Relaxed structures from a DFT study of an O vacancy near the interface of amorphous SiO2 on β-Ga2O3(010)

They can include metastable forms and reference structures, such as a clean host or a free molecule. Learned potentials proposed many of the starting structures, and made any amorphous part.

A reaction's end (Ga64HO175Si40, charge +1), relaxed in r2SCAN:
280
Lattice="12.2476 0 0 -2.7362 11.2917 0 0 0 24.9266" pbc="T T T"
O 1.224 3.086 0.147
O 9.943 2.725 0.444
O 8.755 5.123 0.352
Ga 6.734 5.1 0.528
Ga 9.785 6.725 0.47
O 7.642 10.498 0.54
Ga 0.223 4.535 0.575
Ga 4.117 0.912 0.672
O 6.108 1.348 0.823
O 5.25 4.186 0.775
O 4.6 7.035 0.793
O 8.402 8.059 0.772
O 3.975 9.613 0.793
O 1.122 6.1 0.884
O 2.224 0.655 1.013
O 0.542 8.796 0.99
Ga 5.566 10.373 0.982
Ga -2.148 11.197 0.988
Ga 2.884 6.403 1.209
O -1.502 6.815 2.05
O -0.725 4.131 2.165
Ga 0.411 7.448 2.208
Ga 2.893 9.539 2.221
O -2.229 9.779 2.186
O -0.001 1.172 2.296
Ga 4.456 3.83 2.301
O 6.937 5.902 2.281
Ga 7.087 1.536 2.402
Ga 1.875 1.782 2.443
O 3.778 2.124 2.367
O 7.828 3.228 2.378
Ga 9.747 3.398 2.376
Ga 5.664 7.212 2.398
O 6.332 8.939 2.362
O 1.78 10.951 2.36
O 8.36 0.199 2.5
O 3.149 5.126 2.504
O 2.437 7.706 2.509
Ga 8.269 9.079 2.476
Ga 0.279 4.309 3.721
Ga 7.234 4.58 3.745
O 9.245 4.817 3.739
Ga 9.878 6.565 3.695
Ga -1.078 9.942 3.696
Ga 11.236 0.888 3.774
O 10.013 2.253 3.822
O 1.532 2.977 3.839
O 0.865 6.062 3.841
O 0.046 8.513 3.783
O 3.957 9.644 3.836
O 2.271 0.408 3.891
Ga 4.294 0.679 3.882
O 6.108 1.311 3.926
O 5.412 3.997 3.891
O 4.726 6.93 3.926
O 8.597 7.88 3.851
Ga 5.778 10.219 3.929
O 7.825 10.435 3.871
Ga 2.871 6.33 3.997
O -0.048 1.095 5.344
Ga 1.783 1.712 5.338
Ga 9.714 3.441 5.329
O -0.7 4.044 5.262
O 7.018 5.71 5.34
O -1.455 6.734 5.293
Ga 0.371 7.364 5.336
O -2.055 9.71 5.29
Ga 7.127 1.446 5.436
O 3.764 1.978 5.392
O 7.746 3.192 5.355
Ga 4.393 3.745 5.417
O 3.141 5.1 5.448
Ga 5.778 7.054 5.432
O 2.359 7.627 5.417
O 6.346 8.841 5.383
Ga 8.356 9.095 5.37
Ga 2.978 9.395 5.358
O 1.723 10.733 5.409
O 8.341 0.071 5.453
O 9.948 2.177 6.804
O 1.558 2.877 6.832
Ga 0.345 4.248 6.752
Ga 7.215 4.488 6.84
O 9.218 4.716 6.797
Ga 9.777 6.489 6.811
O 8.573 7.877 6.837
Ga -1.062 9.874 6.835
O 2.284 0.357 6.914
Ga 4.255 0.608 6.927
Ga 11.197 0.848 6.855
O 6.072 1.189 6.929
O 0.905 6.007 6.886
O 0.133 8.492 6.899
O 3.958 9.563 6.924
Ga 5.81 10.122 6.903
O 7.836 10.386 6.885
O 5.371 3.904 6.981
Ga 2.913 6.269 6.962
O 4.77 6.858 6.957
O -0.667 3.956 8.239
Ga 1.763 1.678 8.301
Ga 9.754 3.32 8.279
Ga 8.338 9.074 8.33
O 8.32 0.039 8.427
O -0.049 0.995 8.4
O 7.735 3.053 8.365
O 7.061 5.66 8.376
O -1.481 6.637 8.372
Ga 0.358 7.257 8.408
O 2.347 7.594 8.432
O 6.332 8.803 8.423
O -2.064 9.627 8.374
Ga 7.035 1.344 8.474
O 3.742 1.978 8.511
O 3.138 5.065 8.464
Ga 5.801 6.994 8.497
Ga 2.954 9.357 8.459
O 1.735 10.739 8.519
Ga 4.433 3.759 8.609
O 9.264 4.619 9.601
O 1.395 2.756 9.84
Ga 0.28 4.199 9.778
O 8.536 7.791 9.774
O 10.162 2.232 9.942
Ga 7.345 4.353 9.851
O 0.91 5.914 9.921
Ga 9.722 6.399 9.859
Ga -1.082 9.701 9.926
Ga 5.797 10.125 9.861
O 7.807 10.365 9.882
O 2.254 0.184 9.975
Ga 4.204 0.682 10.013
Ga 11.219 0.777 9.954
O 6.038 1.229 10.034
Ga 2.877 6.288 9.954
O 4.759 6.857 9.993
O -0.093 8.2 10.025
O 3.945 9.595 9.995
O 5.516 4.061 10.104
H -0.748 4.186 10.949
Ga 9.838 3.615 11.229
Ga 1.724 1.596 11.26
O 3.424 5.008 11.336
Ga 5.248 5.692 11.35
O 7.172 5.71 11.348
Ga 8.125 8.768 11.293
O 8.021 3.176 11.388
O 2.385 7.51 11.373
O 9.906 9.56 11.374
O 8.215 0.169 11.466
Ga 7.066 1.626 11.534
O 3.55 1.841 11.473
O 0.028 0.799 11.623
Ga 0.584 7.093 11.626
Ga 3.052 9.186 11.59
O 6.318 9.169 11.556
O 9.771 5.791 11.672
O 1.571 10.329 11.798
Ga 3.379 3.486 12.229
Si 8.342 6.149 12.448
Si -2.27 10.729 12.492
O 1.528 3.101 12.603
Si 5.551 10.226 12.572
O 0.363 5.533 12.7
O -0.064 8.407 12.723
O 8.271 7.704 12.755
O 5.952 1.571 12.936
O 10.966 3.212 12.859
O -0.733 11 12.893
O 4.14 9.622 12.97
Si 0.516 9.872 12.982
O 5.056 6.258 13.094
Si 0.288 4.039 13.168
O 4.613 3.744 13.714
O 8.98 10.387 13.676
O 8.347 5.263 13.781
O 6.397 10.782 13.815
Si 5.727 2.506 14.184
Si 4.555 5.39 14.315
Si 10.889 2.784 14.528
O 1.051 9.925 14.504
Si 7.775 10.929 14.626
O 7.091 3.178 14.666
O 0.047 3.591 14.743
O 10.876 1.209 14.843
O 3.005 5.502 14.808
Si 8.244 4.242 15.009
O 9.623 3.44 15.207
O 5.026 1.758 15.401
O 5.58 5.468 15.529
O 1.294 7.453 15.616
Si 1.247 9.077 15.867
O 7.649 10.03 15.941
Si 2.345 6.295 16.092
O 7.956 4.99 16.395
O 7.097 7.446 16.395
O 2.662 9.522 16.501
O 5.181 9.228 16.555
Si 6.657 5.923 16.652
O 3.621 7.077 16.73
Si 6.75 8.97 16.787
Si 4.628 1.994 16.942
O 0.132 9.47 16.971
O 3.104 1.482 17.051
O 1.667 5.231 17.131
Si 3.822 8.633 17.171
O 4.732 3.565 17.351
O 5.591 1.171 17.947
O 6.101 5.623 18.141
O 0.822 1.895 18.315
O 10.542 2.135 18.369
O 6.984 9.127 18.354
Si 2.342 1.396 18.472
O 7.992 1.998 18.5
O 8.816 10.972 18.475
Si -0.014 9.678 18.577
Si 5.276 4.339 18.692
O -0.509 5.369 18.74
Si 1.104 5.459 18.664
O 3.718 8.613 18.79
Si 11.752 1.226 18.93
O 1.595 6.965 18.945
O -1.164 8.654 19.029
O -0.46 11.169 18.965
Si 6.527 1.737 19.149
Si 9.273 2.669 19.219
O 9.402 4.274 19.324
O 1.345 9.453 19.425
Si 7.865 9.987 19.367
O 3.13 2.336 19.512
O 6.087 3.248 19.571
Si 2.365 8.212 19.605
O 4.097 4.812 19.68
O 1.615 4.442 19.826
Si 10.57 5.261 19.861
O 9.844 6.664 20.118
O 8.727 8.976 20.249
Si 3.01 3.756 20.296
Si 10.139 8.23 20.25
O 6.456 0.721 20.391
O 6.931 10.845 20.363
O 11.675 1.191 20.564
O 9.273 2.121 20.743
O 2.655 7.819 21.126
Si 10.184 0.861 21.202
O -0.991 4.836 21.281
O -1.41 8.635 21.649
Si 5.759 0.382 21.822
O 4.246 0.936 21.816
O 3.248 3.413 21.858
O 3.228 10.104 22.143
Si 2.859 8.582 22.533
O 10.077 0.603 22.743
Si 11.115 4.212 22.749
Si 3.451 2.016 22.758
O -0.236 2.874 22.847
O 9.532 3.83 22.942
O 6.558 1.211 22.954
O 1.928 1.452 22.962
O 4.083 7.741 23.242
Si -1.876 8.73 23.178
O 1.517 8.441 23.429
O 8.822 9.309 23.354
Si 0.777 2.102 23.849
O 10.342 7.271 23.815
O -0.869 9.717 23.973
O -0.84 5.02 24.124
O 6.388 6.274 24.053
O 4.091 2.215 24.198
Si 5.299 7.43 24.229
O 6.223 8.818 24.303
Si 7.017 1.569 24.415
O 7.498 3.147 24.393
Si 9.011 3.727 24.441
O -0.138 0.869 24.494
Ga 10.21 0.95 24.48
Si 0.711 9.446 24.467
O 1.549 10.787 24.454
Si 7.809 9.102 24.569
O 8.341 0.65 24.78

A reaction's end (Ga64HO175Si40, charge +1), relaxed in r2SCAN:
280
Lattice="12.2476 0 0 -2.7362 11.2917 0 0 0 24.9266" pbc="T T T"
O 1.208 3.074 0.211
O 8.718 5.099 0.353
Ga 9.791 6.677 0.431
O 9.918 2.695 0.473
Ga 6.722 5.114 0.529
O 7.662 10.479 0.546
Ga 4.089 0.889 0.672
Ga 0.192 4.51 0.654
O 6.094 1.318 0.807
O 5.252 4.175 0.758
O 4.576 7.021 0.794
O 8.4 8.027 0.755
O 3.936 9.588 0.779
O 1.098 6.084 0.897
O 2.194 0.638 1.018
O 0.593 8.783 0.99
Ga 5.535 10.338 0.964
Ga -2.182 11.182 0.99
Ga 2.862 6.387 1.216
O -1.518 6.791 2.031
O -0.747 4.109 2.243
Ga 0.386 7.431 2.2
Ga 2.847 9.516 2.2
O -2.242 9.753 2.174
O -0.034 1.153 2.305
Ga 4.446 3.815 2.275
O 6.918 5.892 2.293
O 6.311 8.921 2.345
O 1.756 10.947 2.34
Ga 7.069 1.517 2.384
Ga 1.835 1.782 2.438
O 3.746 2.12 2.364
O 7.817 3.207 2.394
Ga 9.73 3.368 2.41
Ga 5.64 7.196 2.404
O 8.344 0.179 2.477
O 3.138 5.108 2.505
O 2.417 7.68 2.527
Ga 8.254 9.055 2.456
Ga 9.855 6.55 3.681
Ga -1.097 9.93 3.679
Ga 11.213 0.863 3.789
Ga 0.237 4.285 3.826
Ga 7.226 4.566 3.756
O 9.228 4.801 3.764
O 8.569 7.857 3.836
O 0.019 8.49 3.769
O 3.935 9.629 3.811
O 2.239 0.396 3.882
Ga 4.26 0.677 3.858
O 6.085 1.301 3.906
O 10.004 2.241 3.866
O 1.493 2.955 3.86
O 5.402 3.985 3.868
O 0.841 6.035 3.868
O 4.706 6.912 3.934
Ga 5.759 10.202 3.906
O 7.805 10.409 3.855
Ga 2.848 6.311 4
O -1.488 6.713 5.289
Ga 0.34 7.337 5.321
Ga 2.959 9.377 5.332
O -2.081 9.68 5.265
O 8.339 0.067 5.423
O -0.087 1.072 5.364
Ga 7.111 1.431 5.409
Ga 1.74 1.694 5.35
O 3.731 1.966 5.367
O 7.742 3.178 5.372
Ga 9.703 3.427 5.376
Ga 4.364 3.729 5.369
O -0.722 4.038 5.388
O 7.003 5.684 5.367
Ga 5.767 7.036 5.432
O 2.332 7.608 5.426
O 6.33 8.826 5.368
Ga 8.333 9.079 5.353
O 1.697 10.711 5.368
O 3.123 5.089 5.452
Ga 9.764 6.491 6.824
O 8.538 7.857 6.831
Ga -1.085 9.853 6.804
O 2.239 0.333 6.875
Ga 4.225 0.587 6.872
Ga 11.167 0.846 6.887
O 6.059 1.159 6.897
O 9.95 2.206 6.869
O 1.504 2.856 6.858
O 5.343 3.884 6.93
Ga 0.281 4.213 6.941
Ga 7.194 4.449 6.865
O 9.194 4.719 6.871
O 0.87 5.971 6.928
O 0.084 8.449 6.876
O 3.954 9.547 6.889
Ga 5.803 10.121 6.875
O 7.826 10.378 6.874
Ga 2.888 6.262 6.96
O 4.761 6.849 6.96
Ga 1.734 1.645 8.311
Ga 9.721 3.356 8.345
Ga 8.325 9.065 8.317
O -2.094 9.627 8.346
O 8.34 0.047 8.386
O -0.073 0.989 8.429
Ga 7.04 1.338 8.432
O 3.727 1.907 8.388
O 7.672 3.072 8.36
O 6.961 5.6 8.447
O -1.535 6.629 8.419
Ga 0.329 7.219 8.383
O 2.341 7.56 8.418
O 6.336 8.822 8.397
Ga 2.94 9.324 8.415
O 1.675 10.659 8.427
Ga 4.35 3.686 8.486
O -0.693 3.983 8.49
O 3.145 5.073 8.474
Ga 5.803 7.025 8.48
O 1.482 2.793 9.795
O 9.169 4.555 9.772
O 8.497 7.795 9.773
Ga 5.789 10.145 9.833
O 2.254 0.215 9.944
Ga 4.193 0.61 9.882
O 10.086 2.163 9.911
Ga 7.126 4.342 9.905
Ga 9.649 6.356 9.898
O -0.038 8.309 9.923
O 3.936 9.623 9.934
Ga -1.107 9.759 9.883
O 7.802 10.379 9.932
Ga 11.254 0.787 10.011
O 6.028 1.067 9.955
O 0.875 5.925 9.999
Ga 2.922 6.278 9.958
O 4.784 6.981 9.985
O 5.306 3.813 10.075
Ga 0.202 4.128 10.136
Ga 1.886 1.736 11.283
O 3.739 1.806 11.313
O 7.653 3.109 11.267
Ga 9.479 3.29 11.253
O 2.43 7.584 11.306
Ga 8.133 8.823 11.28
O 8.205 0.128 11.447
O 7.064 5.761 11.449
Ga 0.615 7.275 11.424
O -2.321 9.624 11.359
Ga 6.921 1.462 11.519
O 3.613 5.262 11.466
O 6.261 9.1 11.506
Ga 3.065 9.262 11.54
O 0.134 0.893 11.613
Ga 5.248 6.315 11.621
Ga 4.092 3.549 11.659
O 9.756 5.976 11.717
O 1.566 10.332 11.781
O 1.939 3.23 12.468
Si 8.329 6.239 12.496
Si -2.22 10.807 12.477
Si 0.534 4.041 12.587
Si 5.559 10.182 12.554
O -0.06 8.406 12.683
O 9.902 2.475 12.778
O 0.635 5.713 12.806
O 8.179 7.799 12.784
O -0.681 11.021 12.903
O 5.93 1.524 12.998
O 4.126 9.633 12.951
Si 0.531 9.873 12.973
O 5.009 6.613 13.374
O 4.914 3.906 13.494
H 0.646 6.096 13.7
O 9.025 10.46 13.653
O 8.321 5.346 13.826
O 6.434 10.681 13.785
O -0.214 3.428 13.883
Si 5.836 2.607 14.151
Si 10.633 2.653 14.193
Si 4.608 5.401 14.334
O 1.085 9.848 14.487
O 7.276 3.115 14.627
Si 7.79 10.918 14.618
O 10.792 1.196 14.903
O 3.063 5.372 14.864
Si 8.349 4.258 15.02
O 9.799 3.595 15.193
O 4.998 2.034 15.377
O 5.637 5.355 15.555
O 1.355 7.352 15.552
Si 1.29 8.988 15.84
O 7.692 9.969 15.905
Si 2.402 6.203 16.117
O 7.998 4.937 16.434
O 7.132 7.392 16.375
O 5.218 9.163 16.545
O 2.699 9.429 16.475
Si 6.7 5.872 16.669
O 3.66 7.001 16.755
Si 6.796 8.92 16.76
Si 4.611 2.126 16.929
O 0.173 9.367 16.944
O 3.107 1.557 17.03
O 1.654 5.183 17.149
Si 3.868 8.568 17.168
O 4.657 3.665 17.432
O 5.604 1.271 17.883
O 6.136 5.643 18.174
O 7.033 9.099 18.327
O 0.842 1.904 18.35
O 10.558 2.18 18.416
Si 2.367 1.416 18.459
O 8.004 2.021 18.526
Si 0.024 9.659 18.54
O 8.809 11.002 18.454
Si 1.104 5.439 18.686
Si 5.28 4.393 18.753
O -0.506 5.363 18.793
O 3.749 8.575 18.785
Si 11.758 1.244 18.944
O 1.612 6.949 18.922
O -0.401 11.167 18.882
O -1.141 8.668 19.025
Si 6.521 1.772 19.13
Si 9.278 2.686 19.262
Si 7.874 9.998 19.34
O 9.399 4.289 19.407
O 1.379 9.44 19.397
O 3.151 2.341 19.524
O 6.097 3.275 19.591
Si 2.385 8.191 19.591
O 4.115 4.844 19.769
O 1.627 4.436 19.851
Si 10.571 5.281 19.917
O 9.852 6.695 20.13
Si 10.157 8.26 20.246
O 8.754 9.018 20.241
O 6.402 0.728 20.35
Si 3.024 3.755 20.324
O 6.922 10.841 20.336
O 11.679 1.17 20.579
O 9.273 2.106 20.775
O 2.654 7.796 21.116
Si 10.182 0.836 21.204
O -0.997 4.898 21.356
O -1.395 8.667 21.647
Si 5.731 0.376 21.792
O 4.216 0.924 21.822
O 3.238 3.402 21.886
O 3.202 10.096 22.105
Si 2.843 8.577 22.515
O 10.084 0.562 22.744
Si 3.436 2.003 22.775
Si 11.101 4.237 22.808
O 6.543 1.188 22.93
O -0.213 2.925 22.889
O 1.912 1.452 22.995
O 9.529 3.808 22.968
O 4.069 7.753 23.241
Si -1.893 8.717 23.168
O 8.804 9.291 23.342
O 1.496 8.434 23.405
O 10.31 7.24 23.765
Si 0.771 2.111 23.886
O -0.895 9.677 24.009
O 6.373 6.288 24.055
O 4.08 2.203 24.213
O -0.909 5.006 24.228
Si 5.276 7.436 24.235
O 6.204 8.826 24.327
Si 7.001 1.532 24.396
O 7.487 3.104 24.386
O 1.52 10.781 24.431
O -0.157 0.878 24.504
Ga 10.193 0.925 24.481
Si 8.99 3.692 24.461
Si 0.701 9.431 24.457
Si 7.805 9.084 24.569
O 8.324 0.605 24.756

A reaction's end (Ga64HO175Si40, charge +1), relaxed in r2SCAN:
280
Lattice="12.2476 0 0 -2.7362 11.2917 0 0 0 24.9266" pbc="T T T"
O 1.206 3.087 0.202
O 8.709 5.105 0.34
Ga 9.8 6.674 0.404
O 9.913 2.705 0.459
Ga 6.712 5.121 0.505
O 7.662 10.482 0.541
Ga 4.08 0.905 0.665
O 5.243 4.182 0.741
Ga 0.19 4.518 0.65
O 8.405 8.03 0.743
O 6.086 1.322 0.803
O 4.571 7.025 0.779
O 3.937 9.591 0.788
O 1.091 6.096 0.885
O 2.191 0.641 1.021
O 0.579 8.793 0.991
Ga 5.536 10.341 0.963
Ga -2.182 11.181 0.985
Ga 2.856 6.396 1.202
O -1.52 6.791 2.012
O -0.744 4.107 2.24
Ga 0.383 7.438 2.195
Ga 2.848 9.52 2.209
O -2.244 9.756 2.179
O -0.032 1.15 2.308
Ga 4.431 3.815 2.253
O 6.91 5.894 2.273
O 6.313 8.922 2.342
Ga 7.055 1.512 2.385
O 3.74 2.119 2.358
O 7.809 3.201 2.38
Ga 9.729 3.361 2.373
Ga 5.633 7.201 2.385
Ga 8.255 9.05 2.449
O 1.752 10.945 2.354
O 8.337 0.179 2.479
Ga 1.836 1.772 2.452
O 3.125 5.109 2.486
O 2.411 7.683 2.52
Ga 7.206 4.562 3.719
O 9.223 4.795 3.739
Ga 9.854 6.546 3.657
Ga -1.1 9.92 3.689
Ga 11.218 0.858 3.792
O 10 2.231 3.83
O 5.386 3.976 3.849
Ga 0.241 4.28 3.827
O 8.574 7.857 3.834
O 0.02 8.485 3.773
O 3.936 9.629 3.822
O 2.232 0.386 3.893
Ga 4.256 0.66 3.878
O 6.078 1.292 3.913
O 1.489 2.943 3.877
O 0.84 6.03 3.861
O 4.694 6.919 3.911
Ga 5.759 10.206 3.908
O 7.807 10.407 3.857
Ga 2.839 6.308 3.986
O 7.725 3.176 5.347
Ga 9.689 3.432 5.297
Ga 4.339 3.71 5.345
O 6.972 5.69 5.325
O -1.479 6.707 5.26
Ga 0.347 7.328 5.328
Ga 2.963 9.368 5.345
O -2.075 9.673 5.284
O 8.346 0.071 5.429
O -0.102 1.069 5.38
Ga 7.104 1.425 5.416
Ga 1.734 1.674 5.368
O 3.72 1.945 5.373
O -0.73 4.027 5.385
O 3.115 5.08 5.431
Ga 5.748 7.05 5.408
O 2.33 7.6 5.426
O 6.335 8.83 5.367
Ga 8.336 9.088 5.35
O 1.694 10.696 5.394
O 9.931 2.222 6.838
Ga 7.121 4.465 6.805
O 9.15 4.768 6.766
Ga 9.788 6.523 6.794
O 8.548 7.863 6.83
Ga -1.082 9.826 6.834
O 2.239 0.306 6.897
Ga 4.224 0.565 6.912
Ga 11.15 0.854 6.907
O 6.06 1.132 6.907
O 1.496 2.82 6.884
O 5.314 3.854 6.908
O 0.87 5.932 6.926
O 4.754 6.847 6.937
O 0.073 8.411 6.903
O 3.971 9.545 6.897
Ga 5.817 10.122 6.88
O 7.833 10.377 6.888
Ga 0.274 4.176 6.95
Ga 2.885 6.234 6.953
Ga 9.579 3.507 8.146
Ga 1.752 1.603 8.345
O 7.648 3.058 8.3
Ga 8.344 9.042 8.329
O 8.372 0.046 8.402
Ga 7.037 1.309 8.442
O 3.736 1.872 8.414
O 6.932 5.578 8.413
O -1.513 6.56 8.385
Ga 0.353 7.17 8.427
O 2.351 7.553 8.399
O 6.358 8.798 8.403
Ga 2.957 9.306 8.422
O -2.075 9.601 8.391
O -0.087 0.968 8.457
Ga 4.352 3.652 8.497
O -0.733 3.881 8.495
O 3.181 5.061 8.459
Ga 5.783 7.008 8.464
O 1.692 10.639 8.472
H 10.987 2.671 9.441
O 9.163 4.56 9.635
O 1.463 2.754 9.812
O 8.551 7.752 9.795
Ga 5.804 10.113 9.838
Ga 7.111 4.313 9.876
O 0.943 5.887 9.918
Ga 2.91 6.269 9.947
Ga 9.687 6.32 9.88
O 3.964 9.613 9.934
Ga -1.061 9.692 9.937
O 7.814 10.315 9.937
O 2.257 0.173 9.973
Ga 4.222 0.562 9.97
O 6.067 1.065 9.989
O 10.303 2.191 9.989
O 4.777 6.984 9.973
O -0.112 8.166 10.009
Ga 11.351 0.645 10.081
O 5.31 3.783 10.082
Ga 0.244 4.16 10.183
O 7.797 3.107 11.174
Ga 1.881 1.739 11.328
O 3.733 1.802 11.338
Ga 9.603 3.568 11.327
O 2.429 7.599 11.286
Ga 8.169 8.77 11.305
O 8.272 0.103 11.438
O 7.027 5.72 11.432
O -2.322 9.627 11.395
Ga 7.035 1.494 11.517
O 3.62 5.264 11.453
O 6.307 9.055 11.536
Ga 3.08 9.26 11.538
Ga 5.223 6.309 11.61
Ga 0.649 7.186 11.606
O 0.142 0.867 11.671
Ga 4.052 3.547 11.709
O 9.672 5.647 11.709
O 1.614 10.397 11.753
O 1.967 3.272 12.458
Si 8.275 6.116 12.502
Si -2.181 10.786 12.536
Si 5.6 10.161 12.557
Si 0.592 4.156 12.66
O 8.316 7.682 12.746
O -0.045 8.515 12.664
O 9.895 2.524 12.765
O 0.621 5.738 12.758
O 4.154 9.638 12.939
O -0.643 11.08 12.917
O 5.999 1.571 12.967
Si 0.585 9.942 12.974
O 5.044 6.615 13.368
O 4.936 3.913 13.512
O 9.085 10.425 13.723
O 8.223 5.264 13.845
O 6.485 10.646 13.782
O -0.174 3.396 13.869
Si 5.847 2.599 14.165
Si 10.657 2.665 14.172
Si 4.626 5.419 14.347
O 1.168 9.923 14.476
Si 7.822 10.914 14.641
O 7.271 3.055 14.735
O 10.801 1.198 14.877
O 3.083 5.399 14.858
Si 8.349 4.212 15.069
O 9.82 3.594 15.193
O 4.963 2.001 15.348
O 5.666 5.374 15.559
O 1.373 7.431 15.574
Si 1.326 9.052 15.838
O 7.704 9.984 15.937
Si 2.384 6.245 16.082
O 7.17 7.396 16.392
O 8.02 4.933 16.466
O 2.731 9.482 16.5
O 5.239 9.156 16.555
Si 6.723 5.879 16.68
O 3.658 7.019 16.743
Si 6.813 8.92 16.78
Si 4.605 2.12 16.911
O 0.195 9.454 16.926
O 3.1 1.558 17.031
O 1.643 5.22 17.123
Si 3.877 8.575 17.172
O 4.666 3.663 17.407
O 5.607 1.274 17.865
O 6.138 5.648 18.175
O 0.837 1.923 18.348
O 7.045 9.096 18.348
O 10.553 2.21 18.418
O 8.797 11.028 18.45
Si 2.361 1.431 18.461
O 8 2.041 18.522
Si 0.038 9.694 18.529
Si 5.273 4.396 18.735
Si 1.097 5.461 18.659
O -0.513 5.374 18.781
O 3.76 8.569 18.792
Si 11.751 1.269 18.941
O 1.596 6.97 18.919
O -0.407 11.188 18.905
O -1.118 8.684 19.006
Si 6.515 1.78 19.117
Si 9.27 2.709 19.263
Si 7.882 10.016 19.345
O 9.391 4.312 19.419
O 1.394 9.467 19.384
O 3.149 2.358 19.518
O 6.081 3.278 19.583
Si 2.383 8.203 19.582
O 4.109 4.857 19.748
O 1.622 4.455 19.826
Si 10.572 5.303 19.911
O 9.865 6.723 20.127
Si 10.182 8.287 20.233
O 8.784 9.055 20.243
O 6.397 0.737 20.34
Si 3.014 3.776 20.309
O 6.922 10.85 20.341
O 11.671 1.192 20.577
O 9.261 2.118 20.773
O 2.636 7.807 21.113
Si 10.176 0.853 21.2
O -0.995 4.919 21.355
O -1.374 8.693 21.639
Si 5.724 0.389 21.781
O 4.212 0.944 21.815
O 3.225 3.422 21.874
O 3.187 10.108 22.1
Si 2.829 8.589 22.507
O 10.078 0.579 22.741
Si 3.428 2.023 22.763
Si 11.093 4.255 22.802
O 6.539 1.19 22.926
O -0.224 2.941 22.891
O 1.904 1.466 22.986
O 9.521 3.824 22.954
O 4.061 7.77 23.232
Si -1.891 8.733 23.154
O 8.803 9.303 23.332
O 1.489 8.445 23.408
O 10.308 7.251 23.74
Si 0.764 2.124 23.88
O 6.365 6.297 24.036
O -0.904 9.69 24.013
O 4.07 2.216 24.204
O -0.928 5.017 24.234
Si 5.27 7.447 24.219
O 6.204 8.832 24.323
Si 6.995 1.534 24.392
O 7.481 3.107 24.377
Si 8.981 3.7 24.445
O 1.518 10.79 24.437
O -0.16 0.89 24.505
Ga 10.192 0.928 24.477
Si 0.694 9.442 24.46
Si 7.806 9.089 24.56
O 8.321 0.612 24.759
